Relaxed structures from a DFT study of N on As's site at the As core of the Lomer edge dislocation in GaAs (F-43m)

They can include metastable forms and reference structures, such as a clean host or a free molecule. Learned potentials proposed many of the starting structures, and made any amorphous part.

The defect in the perfect supercell (As287Ga288N, charge +2), relaxed in r2SCAN:
576
Lattice="20.8284 -19.6372 0 20.8284 19.6372 0 0 0 16.0337" pbc="T T T"
As 20.82 -17.189 -0.001
Ga 23.136 -16.368 -0.001
As 16.201 -13.917 -0.001
As 23.142 -13.911 -0.001
Ga 18.513 -13.097 0.001
Ga 25.457 -13.09 -0.001
As 11.574 -10.64 0.001
As 18.517 -10.639 0
As 25.463 -10.634 -0.002
Ga 13.887 -9.821 0.002
Ga 20.83 -9.821 0.001
Ga 27.778 -9.814 -0.002
As 13.888 -7.364 0.001
As 20.833 -7.363 0.001
Ga 9.256 -6.548 0.002
Ga 16.202 -6.546 0.002
Ga 23.148 -6.547 0.002
As 9.254 -4.091 0
As 16.204 -4.088 0.001
As 23.155 -4.09 0.002
Ga 4.617 -3.276 0
Ga 11.57 -3.273 0.001
Ga 18.519 -3.271 0.002
Ga 25.472 -3.276 0.002
As 4.623 -0.818 -0.001
As 11.57 -0.815 0
As 18.516 -0.813 0.001
As 25.465 -0.819 0
As 39.323 -0.826 -0.001
Ga 6.938 0.001 0
Ga 13.884 0.003 0.001
Ga 20.831 0 0.003
As 27.777 2.449 0
As 34.715 2.447 -0.001
As 6.941 2.46 -0.001
As 13.884 2.461 0
As 20.83 2.457 0.001
Ga 9.255 3.281 -0.001
Ga 16.196 3.282 0.001
Ga 23.145 3.27 0.002
Ga 30.094 3.259 0.003
Ga 37.025 3.262 -0.001
As 9.259 5.74 -0.001
As 16.195 5.742 -0.002
As 23.144 5.728 0.001
As 30.091 5.717 0.002
Ga 25.459 6.541 0.002
Ga 32.402 6.54 0.002
Ga 18.512 6.55 0.001
As 18.51 9.006 -0.001
As 25.458 8.998 0.001
Ga 20.825 9.818 0.001
Ga 27.773 9.812 0.002
As 20.822 12.274 -0.001
As 27.771 12.27 0
Ga 16.184 13.101 0.006
Ga 23.136 13.088 0
As 33.556 -4.09 1.904
Ga 19.668 -16.368 2.005
As 19.673 -13.911 2.004
As 26.613 -13.908 2.003
Ga 15.044 -13.099 2.005
Ga 21.986 -13.092 2.005
As 15.046 -10.641 2.005
As 21.991 -10.635 2.004
As 28.93 -10.632 2.004
Ga 10.416 -9.823 2.007
Ga 17.359 -9.821 2.005
Ga 24.306 -9.817 2.004
Ga 31.241 -9.807 2.006
As 10.415 -7.365 2.005
As 17.361 -7.363 2.005
As 24.31 -7.36 2.003
As 31.249 -7.355 1.997
Ga 12.729 -6.547 2.006
Ga 19.675 -6.546 2.006
Ga 26.626 -6.544 2.002
Ga 33.566 -6.535 2
As 5.778 -4.093 2.004
As 12.729 -4.089 2.006
As 19.68 -4.088 2.006
As 26.669 -4.089 1.984
Ga 8.094 -3.274 2.005
Ga 15.045 -3.272 2.007
Ga 21.996 -3.274 2.007
Ga 29.004 -3.278 1.968
Ga 35.863 -3.288 2
As 1.144 -0.821 2.001
As 8.096 -0.816 2.003
As 15.043 -0.814 2.005
As 21.992 -0.817 2.006
As 28.945 -0.828 1.993
As 35.865 -0.827 1.997
Ga 31.273 -0.068 1.969
Ga 3.461 -0.004 2.003
Ga 10.411 0.003 2.004
Ga 17.357 0.004 2.007
Ga 24.308 -0.003 2.005
Ga 38.173 -0.005 2.007
As 31.261 2.406 1.986
As 3.466 2.453 2.003
As 10.412 2.461 2.003
As 17.355 2.463 2.005
As 24.304 2.454 2.006
As 38.184 2.451 2.005
Ga 5.78 3.272 2.004
Ga 12.726 3.282 2.003
Ga 19.671 3.274 2.006
Ga 26.62 3.266 2.006
Ga 33.559 3.261 2.003
As 12.725 5.741 2.001
As 19.669 5.732 2.005
As 26.618 5.723 2.006
As 33.559 5.719 2.004
Ga 8.099 6.549 2.005
Ga 21.985 6.544 2.006
Ga 28.934 6.535 2.007
Ga 15.031 6.579 1.993
As 15.023 9.046 1.978
As 21.984 9.001 2.005
As 28.931 8.994 2.006
Ga 17.348 9.825 2.001
Ga 24.299 9.815 2.006
As 17.348 12.279 2.002
As 24.296 12.273 2.004
Ga 19.659 13.094 2.001
Ga 26.611 13.086 2.006
As 19.622 15.549 1.978
Ga 21.948 16.36 1.992
As 20.826 -17.183 4.009
Ga 23.139 -16.366 4.009
As 16.203 -13.911 4.009
As 23.143 -13.909 4.009
Ga 18.516 -13.093 4.01
Ga 25.456 -13.092 4.009
As 11.574 -10.642 4.009
As 18.519 -10.636 4.009
As 25.459 -10.636 4.009
Ga 13.888 -9.822 4.01
Ga 20.833 -9.818 4.009
Ga 27.772 -9.819 4.009
As 13.888 -7.364 4.009
As 20.837 -7.361 4.009
As 27.778 -7.364 4.008
Ga 30.093 -6.552 4.004
Ga 9.255 -6.549 4.01
Ga 16.203 -6.546 4.011
Ga 23.152 -6.546 4.009
As 9.251 -4.091 4.01
As 16.206 -4.088 4.011
As 23.171 -4.089 4.003
As 30.102 -4.097 4.002
As 37.019 -4.091 4.008
Ga 4.61 -3.277 4.004
Ga 11.567 -3.273 4.01
Ga 18.522 -3.27 4.013
Ga 25.495 -3.278 3.996
Ga 32.409 -3.28 3.961
As 4.62 -0.819 4.007
As 11.568 -0.815 4.008
As 18.517 -0.812 4.011
As 25.472 -0.822 4.006
As 32.412 -0.829 4.003
As 39.337 -0.819 4.008
Ga 6.935 -0.002 4.008
Ga 13.883 0.004 4.009
Ga 20.834 0 4.011
Ga 27.788 -0.012 4.005
Ga 34.723 -0.006 4.005
Ga 41.649 -0.003 4.009
As 27.782 2.445 4.006
As 6.938 2.455 4.007
As 13.882 2.463 4.007
As 20.83 2.457 4.011
As 34.718 2.45 4.008
Ga 30.103 3.24 3.997
Ga 9.252 3.274 4.008
Ga 16.194 3.288 4.005
Ga 23.147 3.269 4.012
Ga 37.029 3.27 4.01
As 9.255 5.731 4.008
As 16.19 5.749 3.999
As 23.144 5.727 4.011
As 30.096 5.703 4.004
Ga 25.46 6.54 4.011
Ga 32.404 6.537 4.009
Ga 11.567 6.551 4.008
Ga 18.509 6.55 4.008
As 11.569 9.007 4.007
As 18.506 9.006 4.005
As 25.457 8.998 4.01
Ga 13.88 9.828 4.006
Ga 20.821 9.82 4.007
Ga 27.773 9.809 4.013
As 13.881 12.282 4.008
As 20.82 12.277 4.005
As 27.77 12.269 4.01
Ga 16.195 13.092 4.01
Ga 23.134 13.09 4.008
As 23.119 15.547 3.999
Ga 18.501 16.362 4.006
Ga 19.67 -16.366 6.014
As 19.673 -13.909 6.013
As 26.613 -13.909 6.013
Ga 15.045 -13.095 6.015
Ga 21.986 -13.092 6.014
As 15.047 -10.637 6.014
As 21.989 -10.635 6.013
As 28.929 -10.635 6.013
Ga 17.361 -9.819 6.015
Ga 24.303 -9.819 6.014
As 10.415 -7.367 6.013
As 17.364 -7.361 6.014
As 24.308 -7.362 6.013
As 31.244 -7.363 6.013
Ga 12.729 -6.548 6.014
Ga 19.679 -6.544 6.014
Ga 26.623 -6.549 6.014
Ga 33.555 -6.54 6.014
As 5.769 -4.092 6.012
As 12.728 -4.09 6.013
As 19.691 -4.087 6.013
As 26.635 -4.093 6.014
As 33.552 -4.087 6.013
Ga 8.087 -3.275 6.013
Ga 15.044 -3.271 6.014
Ga 22.013 -3.275 6.014
Ga 28.948 -3.277 6.014
Ga 35.864 -3.276 6.014
As 1.15 -0.819 6.013
As 8.093 -0.818 6.012
As 15.042 -0.812 6.013
As 21.997 -0.817 6.014
As 28.94 -0.824 6.014
As 35.872 -0.82 6.013
Ga 3.464 -0.003 6.013
Ga 10.408 0 6.013
Ga 17.355 0.01 6.014
Ga 24.314 -0.008 6.015
Ga 31.254 -0.017 6.015
Ga 38.183 -0.003 6.014
As 31.254 2.439 6.014
As 3.468 2.454 6.013
As 10.41 2.457 6.012
As 17.351 2.47 6.013
As 24.309 2.45 6.014
As 38.186 2.454 6.014
Ga 5.782 3.272 6.013
Ga 12.724 3.277 6.014
Ga 19.669 3.276 6.014
Ga 26.626 3.262 6.015
Ga 33.564 3.265 6.015
As 12.724 5.734 6.013
As 19.666 5.733 6.013
As 26.62 5.719 6.014
As 33.562 5.722 6.014
Ga 8.098 6.546 6.013
Ga 21.982 6.546 6.014
Ga 28.94 6.521 6.015
Ga 15.037 6.555 6.013
As 15.036 9.011 6.012
As 21.979 9.004 6.013
As 28.934 8.984 6.013
Ga 10.413 9.82 6.013
Ga 17.351 9.82 6.013
Ga 24.295 9.816 6.014
Ga 31.244 9.812 6.014
As 17.352 12.276 6.013
As 24.293 12.274 6.013
Ga 19.665 13.091 6.013
Ga 26.608 13.088 6.013
As 19.66 15.547 6.013
Ga 21.973 16.361 6.013
As 20.826 -17.183 8.018
Ga 23.139 -16.366 8.018
As 16.203 -13.911 8.018
As 23.143 -13.909 8.018
Ga 18.516 -13.093 8.019
Ga 25.456 -13.092 8.018
As 11.574 -10.642 8.018
As 18.519 -10.636 8.018
As 25.459 -10.636 8.018
Ga 13.888 -9.823 8.019
Ga 20.833 -9.818 8.019
Ga 27.772 -9.819 8.018
As 13.888 -7.365 8.017
As 20.837 -7.361 8.018
As 27.778 -7.364 8.019
Ga 30.093 -6.552 8.024
Ga 9.255 -6.549 8.017
Ga 16.203 -6.546 8.018
Ga 23.152 -6.546 8.02
As 9.251 -4.091 8.016
As 16.206 -4.088 8.016
As 23.171 -4.089 8.024
As 30.102 -4.097 8.025
As 37.019 -4.091 8.018
Ga 4.61 -3.277 8.022
Ga 11.567 -3.273 8.017
Ga 18.522 -3.27 8.016
Ga 25.495 -3.278 8.033
As 4.62 -0.819 8.018
As 11.568 -0.815 8.017
As 18.517 -0.812 8.016
As 25.472 -0.822 8.022
As 32.413 -0.829 8.025
As 39.337 -0.819 8.019
Ga 6.935 -0.002 8.018
Ga 13.883 0.004 8.018
Ga 20.834 0 8.018
Ga 27.788 -0.012 8.024
Ga 34.723 -0.006 8.024
Ga 41.649 -0.003 8.018
As 27.782 2.444 8.022
As 6.938 2.455 8.018
As 13.882 2.463 8.018
As 20.83 2.457 8.016
As 34.718 2.45 8.02
Ga 30.103 3.239 8.033
Ga 9.252 3.274 8.018
Ga 16.194 3.288 8.022
Ga 23.146 3.269 8.017
Ga 37.03 3.27 8.019
As 9.255 5.73 8.017
As 16.19 5.748 8.026
As 23.143 5.727 8.016
As 30.096 5.703 8.024
Ga 25.459 6.54 8.017
Ga 32.404 6.537 8.02
Ga 11.567 6.551 8.018
Ga 18.509 6.55 8.02
As 11.569 9.006 8.018
As 18.506 9.006 8.02
As 25.457 8.998 8.016
Ga 13.88 9.828 8.021
Ga 20.821 9.82 8.02
Ga 27.773 9.809 8.016
As 13.882 12.282 8.018
As 20.82 12.277 8.02
As 27.77 12.269 8.015
Ga 16.195 13.092 8.017
Ga 23.134 13.09 8.019
As 23.119 15.547 8.026
Ga 18.501 16.362 8.021
Ga 32.409 -3.28 8.067
Ga 19.668 -16.368 10.023
As 19.673 -13.911 10.023
As 26.613 -13.908 10.022
Ga 15.044 -13.099 10.025
Ga 21.986 -13.093 10.023
As 15.046 -10.641 10.023
As 21.991 -10.635 10.023
As 28.93 -10.632 10.022
Ga 10.416 -9.823 10.022
Ga 17.359 -9.821 10.024
Ga 24.306 -9.817 10.024
Ga 31.241 -9.807 10.021
As 10.415 -7.365 10.021
As 17.361 -7.364 10.022
As 24.31 -7.36 10.024
As 31.249 -7.355 10.029
Ga 12.729 -6.547 10.022
Ga 19.675 -6.546 10.023
Ga 26.626 -6.544 10.025
Ga 33.567 -6.536 10.027
As 5.778 -4.093 10.021
As 12.729 -4.089 10.02
As 19.68 -4.088 10.021
As 26.669 -4.089 10.043
Ga 8.094 -3.274 10.022
Ga 15.045 -3.272 10.021
Ga 21.996 -3.274 10.022
Ga 35.863 -3.288 10.028
As 1.144 -0.821 10.024
As 8.096 -0.816 10.021
As 15.043 -0.814 10.021
As 21.992 -0.817 10.022
As 28.945 -0.828 10.034
As 35.866 -0.827 10.03
Ga 3.461 -0.005 10.024
Ga 10.411 0.003 10.023
Ga 17.357 0.004 10.022
Ga 24.308 -0.003 10.024
Ga 38.173 -0.005 10.021
As 31.261 2.405 10.043
As 3.466 2.453 10.023
As 10.412 2.461 10.022
As 17.355 2.463 10.021
As 24.304 2.454 10.022
As 38.184 2.451 10.023
Ga 5.78 3.272 10.023
Ga 12.726 3.282 10.024
Ga 19.671 3.274 10.022
Ga 26.619 3.266 10.024
Ga 33.559 3.26 10.026
As 12.725 5.741 10.024
As 19.669 5.731 10.021
As 26.618 5.723 10.021
As 33.559 5.718 10.024
Ga 8.098 6.549 10.022
Ga 21.985 6.544 10.022
Ga 28.933 6.535 10.022
Ga 15.031 6.579 10.034
As 15.023 9.045 10.046
As 21.984 9.001 10.021
As 28.931 8.994 10.02
Ga 17.348 9.825 10.026
Ga 24.299 9.815 10.021
As 17.348 12.279 10.024
As 24.296 12.273 10.021
Ga 19.659 13.093 10.026
Ga 26.611 13.086 10.021
As 19.622 15.549 10.047
Ga 21.948 16.36 10.035
As 33.556 -4.09 10.122
Ga 29.004 -3.278 10.06
Ga 31.273 -0.07 10.06
As 20.82 -17.189 12.027
Ga 23.135 -16.369 12.028
As 16.201 -13.917 12.028
As 23.142 -13.911 12.027
Ga 18.513 -13.098 12.028
Ga 25.457 -13.091 12.028
As 11.574 -10.64 12.026
As 18.517 -10.639 12.027
As 25.463 -10.634 12.028
Ga 13.887 -9.821 12.027
Ga 20.83 -9.821 12.027
Ga 27.778 -9.814 12.029
As 13.888 -7.364 12.026
As 20.833 -7.363 12.026
As 27.779 -7.36 12.028
Ga 9.256 -6.548 12.026
Ga 16.202 -6.546 12.027
Ga 23.148 -6.547 12.027
Ga 30.089 -6.538 12.039
As 9.254 -4.091 12.025
As 16.204 -4.089 12.025
As 23.156 -4.09 12.025
Ga 4.617 -3.276 12.026
Ga 11.57 -3.273 12.026
Ga 18.519 -3.271 12.026
Ga 25.472 -3.276 12.027
As 4.623 -0.818 12.026
As 11.57 -0.815 12.025
As 18.516 -0.813 12.026
As 25.465 -0.82 12.028
As 39.322 -0.826 12.028
Ga 6.938 0.001 12.027
Ga 13.884 0.003 12.026
Ga 20.831 0 12.027
Ga 27.781 -0.007 12.036
Ga 34.708 -0.008 12.04
Ga 41.641 -0.009 12.03
As 27.777 2.449 12.027
As 34.715 2.446 12.029
As 6.941 2.459 12.026
As 13.884 2.461 12.026
As 20.83 2.457 12.026
Ga 9.255 3.28 12.027
Ga 16.196 3.282 12.026
Ga 23.145 3.27 12.027
Ga 30.093 3.259 12.027
Ga 37.026 3.262 12.029
As 9.259 5.739 12.026
As 16.195 5.742 12.027
As 23.144 5.728 12.025
As 30.091 5.717 12.025
Ga 18.512 6.55 12.027
Ga 25.459 6.541 12.026
Ga 32.402 6.54 12.027
Ga 11.571 6.562 12.029
As 11.571 9.023 12.027
As 18.51 9.006 12.026
As 25.458 8.998 12.025
Ga 20.825 9.818 12.026
Ga 27.773 9.812 12.026
As 20.822 12.274 12.026
As 27.771 12.27 12.025
Ga 16.184 13.1 12.02
Ga 23.136 13.088 12.027
As 23.128 15.545 12.027
As 30.189 -4.093 12.084
As 36.923 -4.091 12.081
As 32.437 -0.913 12.084
Ga 13.862 9.888 12.061
As 13.851 12.371 12.08
Ga 18.438 16.36 12.062
Ga 32.584 -3.403 12.338
Ga 19.648 -16.392 14.031
As 19.663 -13.928 14.03
As 26.626 -13.893 14.03
Ga 15.044 -13.096 14.031
Ga 21.977 -13.103 14.031
As 15.046 -10.638 14.031
As 21.985 -10.643 14.03
As 28.961 -10.594 14.03
Ga 10.416 -9.823 14.031
Ga 17.359 -9.82 14.031
Ga 24.299 -9.823 14.031
Ga 31.284 -9.749 14.03
As 10.415 -7.365 14.03
As 17.361 -7.363 14.03
As 24.303 -7.365 14.03
As 31.308 -7.266 14.03
Ga 12.729 -6.547 14.031
Ga 19.675 -6.546 14.031
Ga 26.617 -6.548 14.031
Ga 33.556 -6.157 14.03
As 5.779 -4.092 14.029
As 12.729 -4.09 14.03
As 19.679 -4.088 14.03
As 26.626 -4.093 14.03
N 33.557 -4.091 14.03
Ga 35.504 -3.403 14.031
Ga 8.094 -3.274 14.03
Ga 15.044 -3.272 14.031
Ga 21.996 -3.274 14.031
Ga 28.942 -3.289 14.031
As 35.803 -0.913 14.031
As 1.15 -0.819 14.03
As 8.097 -0.816 14.029
As 15.043 -0.814 14.03
As 21.99 -0.817 14.031
As 28.944 -0.828 14.031
Ga 38.134 -0.066 14.031
Ga 3.466 0 14.03
Ga 10.411 0.002 14.03
Ga 17.357 0.005 14.031
Ga 24.305 -0.003 14.031
Ga 31.262 -0.009 14.032
As 31.249 2.445 14.031
As 38.159 2.409 14.031
As 3.472 2.459 14.03
As 10.412 2.46 14.029
As 17.355 2.463 14.03
As 24.304 2.454 14.031
Ga 5.788 3.283 14.03
Ga 12.726 3.28 14.03
Ga 19.671 3.274 14.031
Ga 26.619 3.268 14.032
Ga 33.559 3.268 14.032
As 12.727 5.738 14.029
As 19.67 5.731 14.03
As 26.617 5.725 14.03
As 33.56 5.724 14.031
Ga 21.985 6.544 14.031
Ga 28.933 6.535 14.031
Ga 8.114 6.576 14.03
Ga 15.036 6.563 14.03
As 15.038 9.024 14.029
As 21.984 9.001 14.03
As 28.931 8.994 14.03
Ga 17.355 9.83 14.03
Ga 24.299 9.815 14.031
As 17.343 12.283 14.029
As 24.297 12.272 14.029
Ga 19.657 13.086 14.03
Ga 26.612 13.087 14.03
As 19.649 15.543 14.03
Ga 21.967 16.362 14.03
Ga 32.584 -3.403 15.723
As 27.779 -7.36 16.032
Ga 30.089 -6.538 16.022
As 30.189 -4.093 15.977
As 36.923 -4.091 15.979
As 32.436 -0.913 15.979
Ga 27.781 -0.007 16.028
Ga 34.707 -0.007 16.022
Ga 41.641 -0.008 16.031
Ga 11.571 6.562 16.031
As 11.571 9.023 16.032
Ga 13.862 9.889 15.998
As 13.851 12.373 15.979
As 23.128 15.545 16.032
Ga 18.439 16.36 15.998
